Relaxed structures: amorphous Si90Ca10 oxynitride with 75% N

A learned potential made each cell by melting and quenching, and DFT then relaxed it at 0 K.

A cell of the glass, with its volume free (Ca4N44O14Si38), relaxed in r2SCAN+rVV10:
100
Lattice="10.5886 0 0 0 10.5886 0 0 0 10.5886" pbc="T T T"
N 4.125 9.966 0.034
N 4.364 7.092 0.101
N 6.495 8.456 0.097
O 10.395 4.152 0.236
N 2.985 4.629 0.171
Si 6.105 6.706 0.192
N 9.109 9.584 0.769
Si 7.751 1.763 0.991
Si 9.516 7.877 0.988
N 6.744 0.286 1.376
N 9.538 1.672 1.356
N 7.242 3.27 1.372
N 0.524 7.916 1.439
N 1.83 2.742 1.476
Si 4.786 10.359 1.547
Si 10.529 3.16 1.584
O 6.15 5.791 1.611
Si 10.076 0.111 1.694
N 1.265 10.499 1.65
Si 3.073 4.196 1.883
O 8.518 7.055 2.031
Si 6.212 4.235 2.229
N 3.892 1.01 2.297
Si 2.222 1.181 2.335
N 4.613 3.527 2.352
N 5.181 9.18 2.649
Si 1.023 8.906 2.68
O 2.59 5.251 2.931
Ca 3.938 7.23 2.873
Si 6.557 10.075 3.017
N 10.275 3.758 3.073
Si 4.821 2.082 3.318
N 10.275 10.123 3.477
Si 8.21 7.436 3.579
N 7.758 9.134 3.67
O 6.56 4.273 3.839
N 2.083 8.388 3.813
N 6.146 0.989 3.872
N 1.893 1.279 4.051
O 9.638 7.758 4.384
Si 0.003 3.237 4.557
O 4.655 5.984 4.581
Si 9.143 9.316 4.606
Si 0.54 0.469 4.702
N 7.356 6.597 4.728
Si 6.105 5.448 4.902
N 4.327 2.332 4.985
O 10.133 1.723 5.08
Ca 3.056 4.648 5.135
Si 5.393 0.723 5.389
Si 2.954 1.386 5.445
Si 1.867 8.256 5.465
N 0.924 4.073 5.623
N 3.869 0.054 5.869
N 0.953 9.794 5.886
O 9.248 5.224 5.98
N 8.951 9.761 6.228
Si 7.93 6.094 6.29
N 1.098 6.874 6.311
N 3.414 8.055 6.271
N 6.119 9.944 6.263
Si 0.219 5.332 6.415
N 6.474 5.243 6.596
O 2.004 1.872 6.651
Si 4.541 9.331 6.726
Si 10.401 9.809 7.19
Si 7.554 10.179 7.166
N 7.595 1.291 7.403
O 8.339 7.112 7.454
Si 3.679 7.249 7.758
Si 0.921 6.997 8.047
N 10.399 0.722 8.066
Si 1.419 1.416 8.124
Si 5.823 4.978 8.216
N 0.289 5.421 8.212
N 4.144 5.621 8.185
N 10.53 8.442 8.293
N 4.715 8.554 8.274
Si 8.964 1.658 8.426
O 5.242 0.751 8.627
Si 6.472 1.852 8.63
N 9.298 3.254 8.551
N 2.415 0.229 8.73
N 6.046 3.405 8.725
Si 8.866 7.992 8.687
N 7.939 9.43 8.72
N 2.349 7.173 8.966
N 1.417 2.868 9.092
Si 0.074 3.961 9.121
N 6.575 5.948 9.401
Si 3.838 0.629 9.454
Si 3.408 5.968 9.776
N 7.754 1.241 9.881
Si 4.938 8.594 9.964
Ca 7.992 4.403 10.093
O 9.102 7.199 10.118
O 3.756 2.048 10.249
Ca 1.562 9.185 10.163
Si 2.497 3.029 10.359
Si 7.579 9.894 10.463

A cell of the glass, with its volume free (Ca4N42O15Si37), relaxed in r2SCAN+rVV10:
98
Lattice="10.3708 0 0 0 10.3708 0 0 0 10.3708" pbc="T T T"
O 5.161 3.997 0.108
N 9.805 5.843 0.21
Si 1.172 6.1 0.392
Ca 3.867 8.218 0.393
N 8.2 9.122 0.539
Si 2.914 0.841 0.847
N 3.128 2.551 0.947
O 0.26 3.16 0.975
Si 7.394 7.686 1.062
N 8.764 1.497 1.19
N 7.642 4.219 1.424
Si 8.872 5.437 1.646
O 5.851 7.632 1.621
O 3.878 10.097 1.585
Si 5.868 4.012 1.656
Si 1.598 2.704 1.755
Si 8.565 10.298 1.784
N 1.508 0.98 1.861
N 1.605 6.429 1.995
Si 7.911 2.65 2.143
N 6.162 2.367 2.268
N 8.196 6.884 2.4
N 5.029 5.058 2.631
N 9.911 4.927 2.864
Si 5.253 6.686 2.957
N 3.881 7.718 3.047
N 9.767 9.914 3.045
N 7.362 10.322 3.047
Si 1.161 5.253 3.147
Si 0.974 0.134 3.233
N 1.893 3.669 3.173
Si 3.723 9.449 3.153
Si 2.202 7.452 3.295
N 1.997 9.16 3.341
Si 6.059 1.038 3.363
N 8.409 2.831 3.815
N 4.709 0.174 3.907
Si 9.228 4.253 4.228
Si 7.875 6.922 4.184
Si 8.556 9.841 4.259
N 6.189 6.838 4.39
N 1.642 6.263 4.463
N 1.342 1.296 4.597
Si 1.471 3.049 4.71
Ca 4.722 3.683 4.754
N 6.307 1.688 5.033
O 0.089 3.754 5.146
N 8.463 5.523 5.06
N 8.308 8.377 5.132
Si 7.954 2.035 5.296
O 8.74 0.602 5.434
O 3.816 1.715 5.617
Si 5.111 0.55 5.673
Si 2.466 0.753 5.748
O 3.039 9.661 5.694
Si 2.43 5.773 5.934
Si 5.605 6.244 5.949
N 3.971 6.342 5.858
O 5.961 9.47 5.854
N 2.441 3.91 5.967
N 6.112 4.687 6.424
Si 7.77 4.789 6.481
Si 7.241 8.713 6.528
N 8.349 3.098 6.61
N 6.437 7.294 7.143
Ca 3.902 8.389 7.111
N 2.055 1.308 7.351
N 1.84 6.516 7.445
N 4.941 0.531 7.521
Si 2.105 3.11 7.506
O 0.63 3.722 7.813
Si 9.404 3.581 7.921
O 1.382 9.276 7.88
N 8.619 5.125 7.999
N 7.638 9.648 7.984
Si 0.912 7.783 8.312
Si 3.624 1.238 8.352
N 3.537 2.993 8.551
N 9.588 7.793 8.595
Si 6.157 10.307 8.659
Si 1.225 0.382 8.788
Ca 6.497 3.148 8.766
Si 5.969 7.242 8.819
Si 2.826 6.226 8.914
N 4.424 6.618 8.96
O 8.948 2.742 9.229
Si 8.839 6.345 9.197
O 5.525 8.851 9.248
Si 8.862 9.3 9.228
N 10.019 0.144 9.479
O 1.065 1.925 9.501
N 2.912 0.227 9.593
O 6.241 1.145 9.675
N 1.76 7.39 9.778
N 7.294 6.808 9.88
N 2.396 4.979 10.041
Si 3.538 3.69 10.149
Si 9.942 1.878 10.284

A cell of the glass, with its volume free (Ca4N44O14Si38), relaxed in r2SCAN+rVV10:
100
Lattice="10.5668 0 0 0 10.5668 0 0 0 10.5668" pbc="T T T"
O 1.064 9.579 0.302
Si 4.055 2.051 0.394
Si 1.85 5.727 0.413
Si 8.166 8.635 0.365
O 6.554 8.097 0.6
N 9.031 2.386 0.707
Si 9.603 0.745 0.807
N 5.167 0.82 0.946
N 9.244 7.464 0.851
Si 1.766 0.341 0.983
O 3.377 5.594 1.001
Si 4.326 9.88 1.034
Si 6.814 4.62 1.227
N 8.561 10.05 1.396
N 4.003 3.169 1.693
N 8.395 4.86 1.684
N 0.446 1.037 1.775
O 1.017 6.168 1.8
N 5.739 5.855 1.932
N 6.731 3.056 2.028
N 2.972 10.334 2.03
Si 8.48 3.217 2.082
Si 4.268 4.865 2.12
Si 6.12 7.61 2.128
O 0.606 3.859 2.2
Si 5.834 1.634 2.305
N 4.759 8.679 2.326
Si 9.277 7.441 2.516
Si 0.568 2.361 2.901
Si 0.434 5.247 3.018
N 7.586 8.034 3.039
N 6.797 0.496 3.145
Si 7.95 9.85 3.057
Si 3.429 9.323 3.33
N 9.42 2.64 3.425
Si 3.522 2.849 3.409
O 9.629 6.09 3.448
O 10.316 8.417 3.375
N 3.804 4.615 3.711
O 2.259 8.277 3.68
N 4.883 1.875 3.835
N 2.011 2.224 3.771
O 1.07 5.026 4.486
Si 0.889 8.396 4.55
Si 6.234 1.158 4.619
Ca 7.446 6.206 4.653
N 8.559 9.972 4.678
O 3.611 10.062 4.829
Si 9.018 2.662 5.086
Si 4.396 5.381 5.145
N 5.165 6.869 5.247
N 7.34 2.233 5.313
O 5.798 4.438 5.325
Si 9.714 0.111 5.787
N 10.175 1.708 5.799
N 0.576 9.663 5.752
N 6.036 10.48 5.778
Ca 1.848 1.378 5.908
Si 1.486 5.612 5.949
N 1.152 7.278 5.859
N 8.611 4.249 5.956
Si 7.507 9.626 6.021
Si 6.935 3.627 6.138
O 3.079 5.238 6.173
Si 4.474 10.117 6.236
N 7.285 8.01 6.618
Si 5.558 7.409 6.814
Si 0.791 8.481 7.056
N 8.614 10.365 7.093
N 4.517 8.724 7.213
N 0.529 4.936 7.263
Si 9.383 4.722 7.434
N 3.664 0.482 7.546
N 6.517 3.782 7.727
O 9.976 7.961 7.731
N 2.107 2.729 7.853
Si 8.383 7.748 7.989
N 5.627 6.453 8.206
N 8.367 5.959 8.262
N 1.855 9.049 8.258
Si 3.522 9.499 8.346
Si 1.332 4.008 8.518
Si 6.72 5.275 8.576
Si 8.364 0.037 8.74
Si 3.173 1.768 8.688
O 9.42 3.546 8.678
N 7.392 1.566 9.064
Si 6.215 2.838 9.104
N 8.04 8.961 9.249
N 4.58 2.517 9.395
N 9.71 0.699 9.603
Si 8.904 2.256 9.598
Si 1.924 8.597 9.926
N 2.028 7.002 9.982
N 1.236 4.446 10.087
N 6.568 4.368 10.082
Ca 4.524 6.937 10.119
N 3.721 9.224 10.056
N 2.627 1.292 10.351
Ca 9.609 5.422 10.464

A cell of the glass, with its volume free (Ca4N42O15Si37), relaxed in r2SCAN+rVV10:
98
Lattice="10.3109 0 0 0 10.3109 0 0 0 10.3109" pbc="T T T"
N 3.696 1.954 0.022
Si 5.256 1.172 0.331
N 7.672 6.025 0.429
O 2.327 7.533 0.358
O 6.662 1.947 0.648
Si 1.432 6.249 0.636
N 0.36 9.91 0.612
Si 2.586 3.389 0.741
Si 8.025 1.074 0.843
N 5.556 4.491 0.78
Ca 2.663 9.646 0.816
N 1.006 3.013 0.898
N 9.059 7.804 0.937
Si 9.702 3.243 1.116
Si 9.469 9.263 1.607
N 5.003 0.166 1.75
O 9.063 1.871 1.729
N 7.799 9.946 1.67
Si 7.849 6.952 1.838
O 3.438 3.712 2.178
Si 5.131 3.97 2.269
N 6.324 7.695 2.31
N 1.13 6.141 2.366
O 3.794 6.755 2.418
Si 6.343 9.436 2.357
N 9.291 4.149 2.531
O 5.695 2.559 2.91
Si 10.026 5.556 3.168
Si 5.192 6.769 3.242
Si 5.094 1.09 3.346
Si 2.38 6.976 3.332
N 2.305 8.696 3.348
N 9.796 9.027 3.301
N 8.643 6.626 3.387
N 5.558 5.129 3.546
O 1.103 0.976 3.588
Si 0.99 9.622 3.76
N 6.012 10.004 3.943
Si 9.073 3.513 4.139
Ca 2.4 3.626 4.366
Si 9.057 7.946 4.455
N 3.973 1.482 4.564
N 10.248 4.731 4.713
O 4.912 7.531 4.684
N 9.173 1.884 4.844
N 2.538 6.099 4.784
N 7.573 3.691 4.952
Si 6.22 4.655 5.048
Si 0.435 1.228 5.116
Ca 3.413 9.584 5.252
N 0.82 9.874 5.508
N 7.988 8.728 5.578
Si 6.613 9.82 5.577
N 10.092 7.304 5.796
N 6.439 1.221 5.904
Si 7.801 2.245 5.857
Si 4.847 1.934 5.954
N 1.247 2.316 6.052
N 5.109 3.713 6.062
N 6.599 6.1 6.074
Si 10.269 5.579 6.223
Si 5.309 7.262 6.264
Si 2.633 6.38 6.429
Si 0.722 8.594 6.619
N 5.39 8.977 6.693
O 2.265 8.014 6.758
N 1.404 5.467 7.218
N 4.225 6.205 7.205
N 8.984 4.979 7.253
Si 8.551 8.655 7.309
N 4.062 1.117 7.365
Si 5.164 4.662 7.536
Si 7.595 5.928 7.485
O 7.647 10.002 7.486
N 8.063 2.362 7.569
Si 1.177 2.268 7.67
N 10.104 9.073 7.978
Si 4.82 9.945 8.109
O 2.45 3.081 8.234
N 8.106 7.338 8.312
Si 8.863 3.634 8.376
Si 7.475 0.97 8.469
O 0.229 3.462 8.465
N 6.569 5.041 8.503
O 0.98 0.953 8.572
Si 3.786 2.273 8.64
O 4.741 3.547 8.604
Si 1.199 4.907 8.851
N 5.904 0.566 9.112
O 4.003 9.067 9.16
Si 10.212 10.275 9.347
N 8.68 0.719 9.606
N 0.156 5.994 9.761
Si 8.938 6.841 9.862
N 8.501 3.678 10.04
N 2.437 4.948 10.116
Ca 4.308 6.672 10.095
Si 6.961 4.6 10.215
